Relaxed crystal structures

Y3Pd4Si4 (Immm), relaxed in r2SCAN:
{"group": "Immm", "cell": {"a": 4.13, "b": 6.942, "c": 13.665}, "sites": [["Y", "2a", 0, 0, 0], ["Y", "4j", 0.5, 0, 0.3748], ["Pd", "8l", 0, 0.2992, 0.3245], ["Si", "4h", 0, 0.1817, 0.5], ["Si", "4i", 0, 0, 0.2192]]}

La3Pt4Si4 (Immm), relaxed in r2SCAN:
{"group": "Immm", "cell": {"a": 4.318, "b": 4.269, "c": 24.383}, "sites": [["La", "2a", 0, 0, 0], ["La", "4j", 0.5, 0, 0.3536], ["Pt", "4j", 0.5, 0, 0.0984], ["Pt", "4i", 0, 0, 0.2468], ["Si", "4j", 0.5, 0, 0.198], ["Si", "4i", 0, 0, 0.4503]]}

Th3Ir4Si4 (Immm), relaxed in r2SCAN:
{"group": "Immm", "cell": {"a": 4.103, "b": 4.183, "c": 24.483}, "sites": [["Th", "2a", 0, 0, 0], ["Th", "4j", 0.5, 0, 0.3552], ["Ir", "4j", 0.5, 0, 0.0984], ["Ir", "4i", 0, 0, 0.2493], ["Si", "4j", 0.5, 0, 0.197], ["Si", "4i", 0, 0, 0.4509]]}

Y3Pt4Si4 (Immm), relaxed in r2SCAN:
{"group": "Immm", "cell": {"a": 4.037, "b": 4.131, "c": 24.459}, "sites": [["Y", "2a", 0, 0, 0], ["Y", "4j", 0.5, 0, 0.355], ["Pt", "4j", 0.5, 0, 0.0961], ["Pt", "4i", 0, 0, 0.2462], ["Si", "4j", 0.5, 0, 0.1924], ["Si", "4i", 0, 0, 0.4517]]}

Gd3Pt4Si4 (Immm), relaxed in r2SCAN:
{"group": "Immm", "cell": {"a": 4.086, "b": 4.159, "c": 24.409}, "sites": [["Gd", "2a", 0, 0, 0], ["Gd", "4j", 0.5, 0, 0.3549], ["Pt", "4j", 0.5, 0, 0.0965], ["Pt", "4i", 0, 0, 0.2467], ["Si", "4j", 0.5, 0, 0.1935], ["Si", "4i", 0, 0, 0.4515]]}

Ce3Pd4Si4 (Immm), relaxed in r2SCAN:
{"group": "Immm", "cell": {"a": 4.179, "b": 4.254, "c": 24.494}, "sites": [["Ce", "2a", 0, 0, 0], ["Ce", "4j", 0.5, 0, 0.3536], ["Pd", "4j", 0.5, 0, 0.0983], ["Pd", "4i", 0, 0, 0.2489], ["Si", "4j", 0.5, 0, 0.1975], ["Si", "4i", 0, 0, 0.4512]]}

Lu3Pt4Si4 (Immm), relaxed in r2SCAN:
{"group": "Immm", "cell": {"a": 3.872, "b": 4.097, "c": 24.612}, "sites": [["Lu", "2a", 0, 0, 0], ["Lu", "4j", 0.5, 0, 0.3555], ["Pt", "4j", 0.5, 0, 0.0952], ["Pt", "4i", 0, 0, 0.2488], ["Si", "4j", 0.5, 0, 0.1901], ["Si", "4i", 0, 0, 0.4528]]}

Y3Pt4Si4 (P-4m2), relaxed in r2SCAN:
{"group": "P-4m2", "cell": {"a": 4.115, "c": 12.126}, "sites": [["Y", "1a", 0, 0, 0], ["Y", "2g", 0, 0.5, 0.2885], ["Pt", "2g", 0, 0.5, 0.8043], ["Pt", "1c", 0.5, 0.5, 0.5], ["Pt", "1d", 0, 0, 0.5], ["Si", "2g", 0, 0.5, 0.6113], ["Si", "2f", 0.5, 0.5, 0.0978]]}

Y3Pt4Si4 (Immm), relaxed in r2SCAN:
{"group": "Immm", "cell": {"a": 4.136, "b": 6.958, "c": 13.5}, "sites": [["Y", "2a", 0, 0, 0], ["Y", "4j", 0.5, 0, 0.376], ["Pt", "8l", 0, 0.2979, 0.3278], ["Si", "4h", 0, 0.1822, 0.5], ["Si", "4i", 0, 0, 0.222]]}
